Relaxed structures from a DFT study of these cases:
- bis(ethylcyclopentadienyl)ruthenium adsorbed on a full inhibitor layer of aniline (bound by aniline + OH* → C6H6N* + H2O; 3.6 per nm²) on wurtzite CoO(0001) with 5.7 bridging OH per nm² (a model of cobalt's native oxide)
- the reaction Ru(EtCp)2 → C14H17Ru* + H* (by C-H scission; Ru(EtCp)2 = bis(ethylcyclopentadienyl)ruthenium) at a full inhibitor layer of aniline (bound by aniline + OH* → C6H6N* + H2O; 3.6 per nm²) on wurtzite CoO(0001) with 5.7 bridging OH per nm² (a model of cobalt's native oxide)
- the reaction O-H* + Ru(EtCp)2 → O-Ru(EtCp)* + EtCpH (Ru(EtCp)2 = bis(ethylcyclopentadienyl)ruthenium) at a full inhibitor layer of aniline (bound by aniline + OH* → C6H6N* + H2O; 3.6 per nm²) on wurtzite CoO(0001) with 5.7 bridging OH per nm² (a model of cobalt's native oxide)
- the reaction [C6H5N]H* + Ru(EtCp)2 → [C6H5N]Ru(EtCp)* + EtCpH (Ru(EtCp)2 = bis(ethylcyclopentadienyl)ruthenium) at a full inhibitor layer of aniline (bound by aniline + OH* → C6H6N* + H2O; 3.6 per nm²) on wurtzite CoO(0001) with 5.7 bridging OH per nm² (a model of cobalt's native oxide)
- bis(ethylcyclopentadienyl)ruthenium adsorbed on a full inhibitor layer of aniline (bound by aniline + OH* → C6H6N* + H2O; 3.6 per nm²), less one molecule per cell, on wurtzite CoO(0001) with 5.7 bridging OH per nm² (a model of cobalt's native oxide)
- the reaction Ru(EtCp)2 → C14H17Ru* + H* (by C-H scission, and then H2O leaves to the gas; Ru(EtCp)2 = bis(ethylcyclopentadienyl)ruthenium) at a full inhibitor layer of aniline (bound by aniline + OH* → C6H6N* + H2O; 3.6 per nm²), less one molecule per cell, on wurtzite CoO(0001) with 5.7 bridging OH per nm² (a model of cobalt's native oxide)
- the reaction [C6H6N]* + Ru(EtCp)2 → EtCp* + [C6H6N]Ru(EtCp) (Ru(EtCp)2 = bis(ethylcyclopentadienyl)ruthenium) at a full inhibitor layer of aniline (bound by aniline + OH* → C6H6N* + H2O; 3.6 per nm²), less one molecule per cell, on wurtzite CoO(0001) with 5.7 bridging OH per nm² (a model of cobalt's native oxide)
- the reaction O-H* + Ru(EtCp)2 → O-Ru(EtCp)* + EtCpH (Ru(EtCp)2 = bis(ethylcyclopentadienyl)ruthenium) at a full inhibitor layer of aniline (bound by aniline + OH* → C6H6N* + H2O; 3.6 per nm²), less one molecule per cell, on wurtzite CoO(0001) with 5.7 bridging OH per nm² (a model of cobalt's native oxide)

They can include metastable forms and reference structures, such as a clean host or a free molecule. Learned potentials proposed many of the starting structures, and made any amorphous part.

A slab (C24Co48H36N4O52), relaxed in r2SCAN+rVV10 with the first 40 atoms held:
164
Lattice="12.7368 0 0 -6.3684 11.0304 0 0 0 27.5" pbc="T T F"
H 1.754 0.906 6
H 8.122 0.905 6.001
H 0.161 3.662 6
H 6.529 3.664 6.001
H -1.429 6.42 6.001
H 4.937 6.42 6
H -3.023 9.176 6.001
H 3.343 9.177 6.001
O 1.616 0.841 6.953
O 7.983 0.842 6.953
O 4.662 0.851 7.036
O 11.029 0.853 7.035
O 0.023 3.599 6.952
O 3.07 3.609 7.035
O 6.391 3.6 6.953
O 9.437 3.61 7.036
O -1.568 6.356 6.953
O 1.477 6.366 7.035
O 4.799 6.357 6.953
O 7.845 6.368 7.035
O -3.161 9.113 6.953
O -0.115 9.124 7.035
O 3.206 9.114 6.953
O 6.253 9.125 7.036
Co -0.131 1.685 7.573
Co 6.237 1.686 7.574
Co -1.722 4.443 7.574
Co 4.645 4.444 7.574
Co -3.314 7.199 7.574
Co 3.053 7.201 7.574
Co -4.906 9.958 7.574
Co 1.461 9.959 7.574
Co 3.227 1.888 7.74
Co 9.595 1.89 7.74
Co 1.635 4.645 7.739
Co 8.002 4.647 7.74
Co 0.044 7.403 7.741
Co 6.411 7.405 7.739
Co -1.549 10.16 7.74
Co 4.818 10.162 7.739
O -0.09 1.842 9.528
O 6.333 1.843 9.522
O -1.698 4.615 9.55
O 4.689 4.594 9.543
O -3.135 7.377 9.492
O 3.203 7.4 9.512
O 1.536 10.019 9.542
O -4.816 10.074 9.522
O 3.176 1.824 9.684
O 9.532 1.849 9.691
O 1.545 4.564 9.663
O 7.913 4.585 9.668
O -0.038 7.342 9.694
O 6.332 7.365 9.679
O -1.542 10.145 9.703
O 4.792 10.141 9.724
Co 1.516 0.904 10.119
Co 7.91 0.855 10.101
Co -0.104 3.681 10.174
Co 6.282 3.672 10.185
Co 1.624 6.447 10.205
Co 4.721 6.426 10.239
Co 7.999 6.478 10.16
Co -3.189 9.202 10.15
Co 3.129 3.667 10.348
Co -1.643 6.427 10.309
Co 3.161 9.201 10.266
Co 4.78 0.958 10.381
Co 11.112 0.951 10.422
Co 9.493 3.687 10.362
Co -0.015 9.159 10.432
Co 6.374 9.196 10.391
O 7.959 0.679 12.016
O 1.477 0.826 12.032
O -0.119 3.714 12.114
O 6.336 3.668 12.139
O 1.753 6.436 12.105
O 8.14 6.525 12.066
O -3.109 9.109 12.067
O 4.815 6.378 12.195
O 3.219 9.202 12.218
O 4.824 1.045 12.342
O 3.056 3.628 12.308
O -1.596 6.412 12.278
O 11.04 1.04 12.402
O 9.357 3.697 12.352
O -0.12 9.058 12.44
O 6.426 9.081 12.373
Co 6.55 1.827 12.723
Co 4.691 4.538 12.681
Co -1.71 4.576 12.734
Co -4.672 10.081 12.726
Co 0.015 1.88 12.758
Co 1.558 9.959 12.825
Co 9.312 1.799 12.947
Co 7.807 4.778 12.862
Co 0.109 7.126 12.935
Co 6.476 7.169 12.857
Co 3.263 7.376 12.912
Co -1.699 10.167 12.899
Co 3.001 1.77 13.026
Co 1.453 4.628 12.992
Co -3.152 7.428 13.004
Co 4.835 10.115 12.971
O -3.27 10.944 14.001
O 1.371 2.587 14.096
H 5.379 3.676 14.286
H -0.992 3.767 14.314
N 7.881 1.989 14.373
N 7.007 5.813 14.404
N 0.705 5.841 14.458
H 7.462 8.899 14.689
O 3.287 7.491 14.788
O 4.764 10.287 14.815
H 2.76 10.681 14.755
H 7.672 2.844 14.886
H 7.751 6.334 14.874
H 1.499 6.36 14.857
N -3.031 7.439 14.915
C 1.677 10.666 14.95
H -3.426 10.756 14.934
C 7.351 0.867 15.029
H 1.19 2.439 15.029
C 5.095 4.436 15.027
C -1.117 4.407 15.2
H 3.852 6.859 15.242
H 4.499 9.436 15.195
C 6.011 5.471 15.312
H -2.29 6.862 15.301
H 1.689 8.584 15.426
C 1.091 9.491 15.445
C -0.141 5.392 15.461
H 3.33 3.361 15.604
C 6.122 0.895 15.709
C -4.792 8.944 15.665
H 5.606 1.84 15.837
H 10.004 3.209 15.933
C 4.014 4.162 15.869
C -3.636 8.171 15.907
C -0.18 9.521 16.008
C -2.02 3.991 16.174
C -0.817 10.749 16.178
H -0.65 8.614 16.363
H 6.478 10.305 16.383
C 5.833 6.17 16.521
C -5.37 9.739 16.647
H -1.775 10.784 16.688
C -0.067 5.881 16.777
H 6.526 6.965 16.775
C 3.829 4.895 17.028
H 0.702 6.609 17.018
C -3.151 8.179 17.235
C 4.765 5.88 17.356
C -1.96 4.526 17.453
H -2.3 7.556 17.479
H 2.986 4.696 17.678
C -0.956 5.447 17.749
C -4.84 9.767 17.934
H 10.079 4.208 18.217
C -3.737 8.961 18.216
H 4.649 6.449 18.271
H -5.291 10.378 18.705
H -0.872 5.845 18.755
H -3.323 8.942 19.219

A slab (C25Co48H39N3O52), relaxed in r2SCAN+rVV10 with the first 40 atoms held:
167
Lattice="12.7368 0 0 -6.3684 11.0304 0 0 0 32.5" pbc="T T F"
H 1.754 0.906 6.001
H 8.122 0.905 6.001
H 0.161 3.662 6
H 6.529 3.664 6.001
H -1.429 6.42 6.001
H 4.937 6.42 6.001
H -3.023 9.176 6.001
H 3.343 9.177 6.001
O 1.616 0.841 6.953
O 7.983 0.842 6.953
O 4.662 0.851 7.036
O 11.029 0.853 7.035
O 0.023 3.599 6.952
O 3.07 3.609 7.035
O 6.391 3.6 6.953
O 9.437 3.61 7.036
O -1.568 6.356 6.953
O 1.477 6.366 7.036
O 4.799 6.357 6.953
O 7.845 6.368 7.035
O -3.161 9.113 6.953
O -0.115 9.124 7.035
O 3.206 9.114 6.953
O 6.253 9.125 7.036
Co -0.131 1.685 7.573
Co 6.237 1.686 7.574
Co -1.722 4.443 7.574
Co 4.645 4.444 7.574
Co -3.314 7.199 7.574
Co 3.053 7.201 7.574
Co -4.906 9.958 7.574
Co 1.461 9.959 7.574
Co 3.227 1.888 7.74
Co 9.595 1.89 7.74
Co 1.635 4.645 7.739
Co 8.002 4.647 7.74
Co 0.044 7.403 7.741
Co 6.411 7.405 7.739
Co -1.549 10.16 7.74
Co 4.818 10.162 7.739
O -0.058 1.841 9.548
O 6.385 1.866 9.513
O 4.683 4.515 9.541
O -1.695 4.61 9.547
O 3.191 7.346 9.486
O -3.166 7.4 9.519
O -4.814 10.084 9.539
O 1.486 10.119 9.537
O 3.091 1.831 9.665
O 9.567 1.833 9.711
O 1.522 4.565 9.675
O 7.925 4.578 9.684
O 6.342 7.349 9.665
O -0.01 7.367 9.707
O -1.587 10.086 9.692
O 4.782 10.145 9.68
Co 4.737 6.372 10.146
Co 3.128 9.207 10.076
Co 1.499 0.877 10.244
Co 7.935 0.911 10.227
Co 4.752 0.955 10.159
Co -0.108 3.668 10.23
Co 6.297 3.672 10.233
Co 7.988 6.465 10.207
Co -1.64 6.448 10.255
Co 1.621 6.431 10.254
Co -3.231 9.206 10.264
Co 6.351 9.194 10.35
Co 11.152 0.928 10.436
Co 3.097 3.655 10.378
Co 9.502 3.666 10.379
Co -0.019 9.194 10.44
O 3.092 9.091 11.963
O 4.765 1.069 12.064
O 4.828 6.248 12.067
O 8.065 6.529 12.123
O 1.524 0.824 12.188
O 7.937 0.88 12.187
O -0.2 3.749 12.194
O 6.305 3.676 12.21
O 1.735 6.41 12.167
O -3.167 9.23 12.219
O 2.956 3.639 12.335
O -1.599 6.465 12.251
O 6.342 9.142 12.287
O 11.192 0.866 12.396
O 9.309 3.606 12.377
Co -1.857 4.601 12.512
O -0.09 9.163 12.464
Co 6.375 1.825 12.66
Co 4.618 4.484 12.697
Co 3.325 7.346 12.672
Co 0.027 1.903 12.83
Co 1.617 10.052 12.798
Co 7.781 4.768 12.931
Co 0.092 7.224 12.921
Co 6.355 7.207 12.922
Co -4.798 10.07 12.89
Co -1.677 10.301 12.897
Co 3.054 1.788 13.049
Co -3.174 7.43 12.966
Co 4.654 9.964 13.021
Co 1.355 4.651 13.133
Co 9.5 1.635 13.173
O 4.647 8.073 13.981
O 3.044 10.588 14.043
O 3.816 0.431 14.245
O 1.314 2.701 14.15
H 5.091 3.843 14.412
N 6.974 5.808 14.47
N 0.714 6.096 14.503
H 7.125 8.591 14.467
H 6.587 1.384 14.559
H 1.585 6.579 14.732
H 9.369 3.47 14.855
H 7.715 6.338 14.936
N -3.123 7.755 14.89
H 4.55 7.999 14.936
H -1.264 4.407 14.986
C 4.86 4.725 15.035
C -4.983 9.288 15.022
H 2.988 10.814 14.986
H 3.413 0.115 15.061
H 1.2 2.529 15.09
H 6.819 3.071 15.12
C 9.443 2.437 15.19
C 5.892 5.646 15.318
H 6.129 10.686 15.277
C 6.901 2.028 15.439
H -2.327 7.415 15.421
H 2.928 3.954 15.537
C -3.724 8.799 15.5
H -1.097 2.228 15.618
C -5.614 10.396 15.613
C -0.066 6.05 15.665
C 8.323 1.757 15.786
C 10.629 1.884 15.791
C 3.686 4.69 15.788
C -1.11 5.128 15.787
H 4.874 1.952 16.205
C 5.716 6.47 16.449
C 5.889 1.731 16.537
H 0.955 7.673 16.642
C -3.177 9.476 16.622
C 1.357 0.053 16.653
C 8.821 0.798 16.664
C 10.245 0.879 16.666
C 0.151 6.947 16.725
H 6.506 7.167 16.713
H 5.921 0.676 16.816
C 3.502 5.564 16.848
C -1.92 5.108 16.916
H 10.024 4.372 16.985
H -2.24 9.117 17.035
H 0.877 0.911 17.106
H 8.232 0.097 17.242
H 10.907 0.252 17.25
C 4.543 6.433 17.186
C -3.802 10.583 17.165
H 6.113 2.33 17.421
H 2.586 5.545 17.424
C -0.653 6.918 17.854
H 3.032 0.054 18.008
C -1.7 6.005 17.955
H 4.437 7.094 18.039
H -0.465 7.619 18.66
H -2.329 5.986 18.836

A molecule (C13H15NRu), relaxed in r2SCAN+rVV10:
30
C13H15NRu
N 0.861 1.387 0.362
C -0.134 1.951 -0.42
C -0.542 3.281 -0.243
C -1.545 3.825 -1.031
C -2.166 3.06 -2.012
C -1.763 1.74 -2.197
C -0.761 1.19 -1.416
H 1.259 2.104 0.978
H -0.065 3.885 0.523
H -1.845 4.855 -0.876
H -2.949 3.486 -2.626
H -2.234 1.134 -2.962
H -0.437 0.167 -1.558
Ru 1.732 -0.283 0.761
C 2.043 -2.182 1.762
C 0.827 -2.165 1.001
C -0.542 -2.426 1.538
C -1.649 -1.653 0.832
C 1.2 -1.927 -0.377
C 2.632 -1.783 -0.433
C 3.139 -1.951 0.889
H 2.101 -2.297 2.834
H -0.74 -3.504 1.468
H -0.544 -2.185 2.605
H -1.71 -1.918 -0.225
H -1.469 -0.58 0.896
H -2.619 -1.871 1.281
H 0.529 -1.901 -1.223
H 3.219 -1.588 -1.317
H 4.172 -1.85 1.184

A slab (C38Co48H52N4O51Ru), relaxed in r2SCAN+rVV10 with the first 40 atoms held:
194
Lattice="12.7368 0 0 -6.3684 11.0304 0 0 0 32.5" pbc="T T F"
H 1.754 0.906 6.001
H 8.122 0.905 6.001
H 0.161 3.662 6
H 6.529 3.664 6.001
H -1.429 6.42 6.001
H 4.937 6.42 6.001
H -3.023 9.176 6.001
H 3.343 9.177 6.001
O 1.616 0.841 6.953
O 7.983 0.842 6.953
O 4.662 0.851 7.036
O 11.029 0.853 7.035
O 0.023 3.599 6.952
O 3.07 3.609 7.035
O 6.391 3.6 6.953
O 9.437 3.61 7.036
O -1.568 6.356 6.953
O 1.477 6.366 7.036
O 4.799 6.357 6.953
O 7.845 6.368 7.035
O -3.161 9.113 6.953
O -0.115 9.124 7.035
O 3.206 9.114 6.953
O 6.253 9.125 7.036
Co -0.131 1.685 7.573
Co 6.237 1.686 7.574
Co -1.722 4.443 7.574
Co 4.645 4.444 7.574
Co -3.314 7.199 7.574
Co 3.053 7.201 7.574
Co -4.906 9.958 7.574
Co 1.461 9.959 7.574
Co 3.227 1.888 7.74
Co 9.595 1.89 7.74
Co 1.635 4.645 7.739
Co 8.002 4.647 7.74
Co 0.044 7.403 7.741
Co 6.411 7.405 7.739
Co -1.549 10.16 7.74
Co 4.818 10.162 7.739
O -0.092 1.857 9.524
O 6.289 1.88 9.507
O 4.713 4.593 9.536
O 3.148 7.334 9.499
O -4.779 10.08 9.534
O 1.557 10.098 9.513
O -1.677 4.639 9.565
O -3.196 7.337 9.579
O 3.164 1.804 9.671
O 9.559 1.887 9.664
O 1.561 4.541 9.686
O 7.942 4.613 9.693
O -0.064 7.337 9.696
O 6.326 7.356 9.692
O -1.633 10.106 9.687
O 4.763 10.067 9.675
Co 7.901 0.947 10.036
Co 1.505 0.901 10.101
Co -0.125 3.689 10.198
Co 6.308 3.7 10.221
Co 1.58 6.442 10.237
Co 4.694 6.426 10.243
Co 3.135 9.141 10.205
Co 4.776 0.924 10.325
Co 11.094 0.884 10.285
Co 3.183 3.64 10.311
Co 7.941 6.463 10.349
Co -3.222 9.156 10.307
Co -0.024 9.199 10.304
Co 9.523 3.71 10.408
Co -1.652 6.421 10.408
Co 6.378 9.208 10.353
O 7.94 0.998 11.944
O 1.461 0.987 12.033
O 3.108 9.003 12.109
O 11.052 0.772 12.235
O -0.083 3.668 12.187
O 6.336 3.695 12.155
O 1.632 6.345 12.166
O 4.635 6.397 12.166
O 4.792 0.984 12.274
O 3.161 3.547 12.315
O 7.847 6.517 12.312
O -3.15 9.173 12.277
O -0.034 9.253 12.261
O 6.417 9.314 12.307
O 9.469 3.647 12.358
O -1.503 6.389 12.391
Co 1.642 10.205 12.541
Co -0.135 1.804 12.564
Co 1.552 4.532 12.585
Co 6.476 1.865 12.813
Co 4.77 4.617 12.787
Co 6.193 7.426 12.821
Co 3.102 1.694 12.893
Co 0.141 7.367 12.895
Co -4.707 10.24 12.857
Co 9.431 1.74 12.985
Co 7.879 4.648 12.977
Co -3.197 7.336 12.98
Co 4.625 9.971 13.026
Co -1.609 10.188 12.969
Co -1.629 4.525 13.117
Co 3.108 7.33 13.208
O 2.882 10.878 13.984
O 4.764 8.167 14.128
O 2.584 0.326 14.189
H 11.304 1.465 14.325
H 1.682 8.87 14.343
N 1.402 7.888 14.416
H 5.069 3.472 14.485
H 0.066 10.201 14.542
H 7.532 8.592 14.565
N 6.857 1.774 14.71
H 8.883 0.12 14.834
C -1.778 3.654 14.911
C 5.007 4.482 14.911
N 7.433 4.754 14.873
N -2.987 7.198 14.877
H 3.02 0.046 15.006
C 10.832 2.198 14.976
H 7.097 2.674 15.124
H 2.854 4.421 15.088
H 4.875 8.061 15.079
H -2.157 6.727 15.224
C -0.643 10.724 15.184
C 6.236 5.023 15.431
H 8.18 5.185 15.411
C 5.999 1.06 15.485
C 3.767 4.89 15.454
H -0.033 5.906 15.521
H 2.032 2.372 15.599
C 7.798 8.411 15.606
C 1.121 7.714 15.774
H -1.634 8.922 15.776
C -3.767 7.673 15.885
C -1.522 9.979 15.976
C 10.185 1.798 16.202
C -2.358 4.083 16.154
C 0.329 6.653 16.227
H 6.086 9.452 16.343
H 2.234 9.446 16.392
H 9.966 0.788 16.523
C 1.473 2.409 16.522
H -2.451 5.112 16.469
C 3.702 5.81 16.478
C 5.341 1.616 16.608
C 6.125 5.831 16.592
C 6.98 8.893 16.61
Ru -0.691 2.739 16.677
C 1.605 8.626 16.729
H 0.869 0.273 16.771
H 5.549 2.646 16.878
C 9.88 2.982 16.929
H 2.76 6.161 16.867
C -2.227 10.579 17.01
C 0.852 1.285 17.144
C 4.902 6.225 17.078
H 7.035 6.161 17.075
H 1.588 4.547 17.159
C 4.42 0.883 17.327
C 1.248 3.546 17.346
C -3.463 7.48 17.254
H -2.537 6.983 17.519
C 0.021 6.528 17.577
H -2.936 10.011 17.595
H 8.016 3.124 17.907
H -0.581 5.682 17.892
H 4.864 6.874 17.947
C 7.283 8.668 17.951
C 1.29 8.499 18.07
H 3.9 1.353 18.155
C 9.074 3.032 18.188
C -4.294 7.959 18.255
C 0.229 1.726 18.358
C 0.485 3.131 18.476
C 0.489 7.446 18.509
H 9.165 2.069 18.7
H 9.276 5.139 18.665
H 6.635 9.033 18.737
H 1.666 9.228 18.779
H 11.805 0.023 18.868
C 9.442 4.167 19.133
H 0.168 3.761 19.294
H -4.022 7.786 19.291
C -0.456 0.87 19.372
H -2.243 4.104 19.418
H 0.235 7.347 19.557
H 11.478 1.442 19.848
H 8.834 4.13 20.039
H -5.03 10.838 19.973
C 0.523 0.367 20.435
H 0.962 1.205 20.98
H 6.394 10.747 21.157
